Relaxed structures: Fm-3m Pt(110) on Pnma CaSnO3(010)

6 cells of Pt(110) on 2 of CaSnO3(010), with [1-10] along [001]; the film is strained by −1.0% and −3.7% in the plane and +4.6% along its normal. The learned potential PET-MAD placed the film on the substrate, for up to three pairs of terminations. DFT then relaxed up to 6 Å on each side of the interface, with the rest of the substrate held and the rest of the film rigid, and the same atoms of each slab alone.

The interface (Ca20O60Pt54Sn20), relaxed in r2SCAN+rVV10:
154
Lattice="5.5101 0 0 0 11.3655 0 0 0 44.8" pbc="T T F"
O 3.226 2.615 6.663
O 5.038 5.455 6.664
O 3.226 8.298 6.663
O 5.038 11.138 6.664
Ca 2.883 0.353 6.853
Ca 5.385 3.196 6.853
Ca 2.883 6.036 6.853
Ca 5.385 8.879 6.853
O 1.038 1.751 8.229
O 1.718 4.591 8.229
O 1.038 7.433 8.229
O 1.718 10.274 8.229
Sn 0.018 0.011 8.621
Sn 2.738 2.852 8.62
Sn 0.018 5.694 8.621
Sn 2.738 8.534 8.62
O 3.804 1.102 9.041
O 4.463 3.944 9.041
O 3.804 6.785 9.041
O 4.463 9.626 9.041
O 0.571 0.222 10.595
Ca 5.439 2.531 10.609
O 2.184 3.063 10.595
Ca 2.826 5.372 10.609
O 0.571 5.904 10.595
Ca 5.439 8.214 10.609
O 2.184 8.746 10.595
Ca 2.826 11.055 10.609
O 3.842 1.141 12.138
O 4.423 3.982 12.138
O 3.842 6.824 12.138
O 4.423 9.665 12.138
Sn 0 0 12.563
Sn 2.755 2.841 12.563
Sn 0 5.683 12.563
Sn 2.755 8.524 12.563
O 1.087 1.7 12.989
O 1.668 4.542 12.989
O 1.087 7.383 12.989
O 1.668 10.224 12.989
Ca 2.678 0.306 14.534
O 3.325 2.624 14.534
Ca 0.077 3.147 14.534
O 4.94 5.465 14.534
Ca 2.678 5.989 14.534
O 3.325 8.307 14.534
Ca 0.077 8.83 14.534
O 4.94 11.148 14.534
O 1.087 1.7 16.08
O 1.668 4.542 16.08
O 1.087 7.383 16.08
O 1.668 10.224 16.08
Sn 0 0 16.506
Sn 2.755 2.841 16.506
Sn 0 5.683 16.506
Sn 2.755 8.524 16.506
O 3.842 1.141 16.931
O 4.423 3.982 16.931
O 3.842 6.824 16.931
O 4.423 9.665 16.931
O 0.57 0.218 18.477
Ca 5.433 2.535 18.477
O 2.185 3.059 18.477
Ca 2.832 5.377 18.477
O 0.57 5.9 18.477
Ca 5.433 8.218 18.477
O 2.185 8.742 18.477
Ca 2.832 11.059 18.477
O 3.836 1.141 20.014
O 4.431 3.989 20.024
O 3.84 6.821 20.049
O 4.42 9.664 20.026
Sn 5.508 0.004 20.436
Sn 2.757 2.853 20.435
Sn 0.006 5.684 20.459
Sn 2.754 8.528 20.456
O 1.083 1.716 20.827
O 1.684 4.561 20.838
O 1.081 7.394 20.846
O 1.67 10.237 20.806
Ca 2.699 0.296 22.3
O 3.364 2.616 22.387
Ca 0.085 3.138 22.401
Ca 2.707 6.02 22.385
Ca 0.049 8.806 22.392
O 4.921 11.165 22.399
O 4.945 5.474 22.459
O 3.32 8.328 22.452
O 1.591 10.163 23.709
O 1.261 1.558 23.754
O 1.642 4.477 23.753
O 1.175 7.322 23.821
Sn 0.092 0.022 24.328
Sn 2.731 2.886 24.312
Sn 0.114 5.683 24.417
Sn 2.669 8.582 24.44
O 4.548 3.864 24.737
O 4.458 9.644 24.692
O 3.835 6.819 24.8
O 4.062 1.232 24.851
Pt 4.681 2.539 26.401
Pt 1.844 2.549 26.734
Pt 1.446 6.168 26.738
Pt 1.731 9.956 26.655
Pt 4.468 10.028 26.719
Pt 4.187 6.279 26.763
Pt 0.331 0.652 27.902
Pt 3.089 0.622 27.984
Pt 0.2 4.278 28.051
Pt 2.993 4.353 28.147
Pt 0.271 8.139 28.071
Pt 2.971 8.154 28.122
Pt 4.436 10.097 29.419
Pt 1.659 2.437 29.544
Pt 4.42 2.444 29.511
Pt 4.404 6.256 29.488
Pt 1.666 10.095 29.514
Pt 1.633 6.253 29.587
Pt 0.288 0.57 30.945
Pt 3.055 0.569 30.967
Pt 0.281 4.352 30.973
Pt 3.045 4.36 30.993
Pt 0.278 8.179 30.96
Pt 3.055 8.182 30.983
Pt 1.663 2.475 32.423
Pt 4.418 2.475 32.423
Pt 1.663 6.263 32.423
Pt 4.418 6.263 32.423
Pt 1.663 10.052 32.423
Pt 4.418 10.052 32.423
Pt 0.286 0.581 33.863
Pt 3.042 0.581 33.863
Pt 0.286 4.37 33.863
Pt 3.042 4.37 33.863
Pt 0.286 8.158 33.863
Pt 3.042 8.158 33.863
Pt 1.665 2.476 35.333
Pt 4.42 2.476 35.333
Pt 1.665 6.265 35.333
Pt 4.42 6.265 35.333
Pt 1.665 10.053 35.333
Pt 4.42 10.053 35.333
Pt 0.29 0.581 36.841
Pt 3.045 0.581 36.841
Pt 0.29 4.37 36.841
Pt 3.045 4.37 36.841
Pt 0.29 8.158 36.841
Pt 3.045 8.158 36.841
Pt 1.671 2.476 38.141
Pt 4.426 2.476 38.141
Pt 1.671 6.264 38.141
Pt 4.426 6.264 38.141
Pt 1.671 10.053 38.141
Pt 4.426 10.053 38.141

The strained slab of Fm-3m Pt(110) alone (Pt54), relaxed in r2SCAN+rVV10:
54
Lattice="5.5101 0 0 0 11.3655 0 0 0 25.6" pbc="T T F"
Pt 1.665 2.495 7.114
Pt 4.42 2.495 7.114
Pt 1.665 6.283 7.114
Pt 4.42 6.283 7.114
Pt 1.665 10.072 7.114
Pt 4.42 10.072 7.114
Pt 0.287 0.601 8.418
Pt 3.042 0.601 8.418
Pt 0.287 4.389 8.418
Pt 3.042 4.389 8.418
Pt 0.287 8.178 8.418
Pt 3.042 8.178 8.418
Pt 1.663 2.494 9.919
Pt 4.418 2.494 9.919
Pt 1.663 6.283 9.919
Pt 4.418 6.283 9.919
Pt 1.663 10.072 9.919
Pt 4.418 10.072 9.919
Pt 0.285 0.6 11.353
Pt 3.04 0.6 11.353
Pt 0.285 4.389 11.353
Pt 3.04 4.389 11.353
Pt 0.285 8.177 11.353
Pt 3.04 8.177 11.353
Pt 1.662 2.494 12.803
Pt 4.417 2.494 12.803
Pt 1.662 6.283 12.803
Pt 4.417 6.283 12.803
Pt 1.662 10.072 12.803
Pt 4.417 10.072 12.803
Pt 0.285 0.601 14.244
Pt 3.041 0.601 14.244
Pt 0.285 4.389 14.244
Pt 3.041 4.389 14.244
Pt 0.285 8.178 14.244
Pt 3.041 8.178 14.244
Pt 1.664 2.496 15.714
Pt 4.419 2.496 15.714
Pt 1.664 6.285 15.714
Pt 4.419 6.285 15.714
Pt 1.664 10.073 15.714
Pt 4.419 10.073 15.714
Pt 0.289 0.601 17.221
Pt 3.044 0.601 17.221
Pt 0.289 4.39 17.221
Pt 3.044 4.39 17.221
Pt 0.289 8.178 17.221
Pt 3.044 8.178 17.221
Pt 1.67 2.495 18.521
Pt 4.425 2.495 18.521
Pt 1.67 6.284 18.521
Pt 4.425 6.284 18.521
Pt 1.67 10.072 18.521
Pt 4.425 10.072 18.521

The interface (Ca20O60Pt54Sn20), relaxed in r2SCAN+rVV10:
154
Lattice="5.5101 0 0 0 11.3655 0 0 0 46.08" pbc="T T F"
O 3.768 1.106 7.124
O 4.495 3.949 7.123
O 3.768 6.789 7.124
O 4.495 9.632 7.123
Sn 5.419 0.029 7.535
Sn 2.847 2.872 7.535
Sn 5.419 5.712 7.535
Sn 2.847 8.554 7.535
O 1.173 1.613 7.873
O 1.582 4.454 7.874
O 1.173 7.296 7.873
O 1.582 10.136 7.874
Ca 2.654 0.288 9.406
Ca 0.101 3.129 9.406
Ca 2.654 5.971 9.406
Ca 0.101 8.812 9.406
O 3.332 2.624 9.489
O 4.933 5.465 9.49
O 3.332 8.307 9.489
O 4.933 11.148 9.49
O 1.091 1.69 10.993
O 1.663 4.531 10.994
O 1.091 7.373 10.993
O 1.663 10.214 10.994
Sn 2.755 2.835 11.447
Sn 0 5.676 11.448
Sn 2.755 8.518 11.447
Sn 0 11.359 11.448
O 3.842 1.141 11.871
O 4.423 3.982 11.871
O 3.842 6.824 11.871
O 4.423 9.665 11.871
O 0.57 0.218 13.417
Ca 5.433 2.535 13.417
O 2.185 3.059 13.417
Ca 2.832 5.377 13.417
O 0.57 5.9 13.417
Ca 5.433 8.218 13.417
O 2.185 8.742 13.417
Ca 2.832 11.059 13.417
O 3.842 1.141 14.963
O 4.423 3.982 14.963
O 3.842 6.824 14.963
O 4.423 9.665 14.963
Sn 0 0 15.388
Sn 2.755 2.841 15.388
Sn 0 5.683 15.388
Sn 2.755 8.524 15.388
O 1.087 1.7 15.814
O 1.668 4.542 15.814
O 1.087 7.383 15.814
O 1.668 10.224 15.814
Ca 2.678 0.306 17.359
O 3.325 2.624 17.359
Ca 0.077 3.147 17.359
O 4.94 5.465 17.359
Ca 2.678 5.989 17.359
O 3.325 8.307 17.359
Ca 0.077 8.83 17.359
O 4.94 11.148 17.359
O 1.087 1.7 18.905
O 1.668 4.542 18.905
O 1.087 7.383 18.905
O 1.668 10.224 18.905
Sn 0 0 19.331
Sn 2.755 2.841 19.331
Sn 0 5.683 19.331
Sn 2.755 8.524 19.331
O 3.842 1.141 19.756
O 4.423 3.982 19.756
O 3.842 6.824 19.756
O 4.423 9.665 19.756
Ca 2.837 5.351 21.25
O 0.568 0.221 21.326
Ca 5.428 2.518 21.279
O 2.179 3.027 21.313
O 0.618 5.902 21.263
Ca 5.438 8.235 21.262
O 2.176 8.804 21.298
Ca 2.852 11.093 21.349
O 3.882 6.868 22.625
O 4.415 3.966 22.788
O 4.467 9.67 22.872
O 3.876 1.169 22.955
Sn 5.483 5.709 23.184
Sn 2.773 8.489 23.236
Sn 0.047 0.001 23.323
Sn 2.737 2.878 23.307
O 1.133 1.678 23.749
O 1.615 4.548 23.706
O 1.092 7.36 23.676
O 1.734 10.217 23.783
Ca 5.426 3.13 25.045
O 4.771 5.388 25.045
Ca 0.061 8.886 25.045
O 3.431 8.024 25.079
Ca 2.793 0.429 25.33
O 3.208 2.737 25.338
Ca 2.596 5.903 25.327
O 5.018 11.179 25.323
Pt 5.477 6.108 26.793
Pt 3.655 8.167 27.117
Pt 3.08 3.539 27.451
Pt 5.482 10.918 27.478
Pt 0.378 3.646 27.736
Pt 1.073 8.289 27.777
Pt 2.575 10.439 27.916
Pt 1.681 1.511 28.633
Pt 1.779 5.714 28.713
Pt 4.415 1.597 28.783
Pt 4.432 5.477 29.076
Pt 4.505 9.171 29.237
Pt 3 3.498 30.195
Pt 0.382 11.178 30.239
Pt 0.294 3.483 30.427
Pt 0.369 7.307 30.431
Pt 3.052 7.347 30.388
Pt 3.101 11.176 30.414
Pt 1.693 9.259 31.748
Pt 1.699 1.649 31.784
Pt 4.445 1.657 31.849
Pt 1.711 5.397 31.78
Pt 4.433 5.395 31.86
Pt 4.464 9.234 31.878
Pt 0.318 3.535 33.265
Pt 3.074 3.535 33.265
Pt 0.318 7.323 33.265
Pt 3.074 7.323 33.265
Pt 0.318 11.112 33.265
Pt 3.074 11.112 33.265
Pt 1.697 1.641 34.706
Pt 4.452 1.641 34.706
Pt 1.697 5.429 34.706
Pt 4.452 5.429 34.706
Pt 1.697 9.218 34.706
Pt 4.452 9.218 34.706
Pt 0.32 3.536 36.175
Pt 3.075 3.536 36.175
Pt 0.32 7.325 36.175
Pt 3.075 7.325 36.175
Pt 0.32 11.113 36.175
Pt 3.075 11.113 36.175
Pt 1.7 1.641 37.683
Pt 4.455 1.641 37.683
Pt 1.7 5.43 37.683
Pt 4.455 5.43 37.683
Pt 1.7 9.218 37.683
Pt 4.455 9.218 37.683
Pt 0.326 3.536 38.983
Pt 3.081 3.536 38.983
Pt 0.326 7.324 38.983
Pt 3.081 7.324 38.983
Pt 0.326 11.113 38.983
Pt 3.081 11.113 38.983
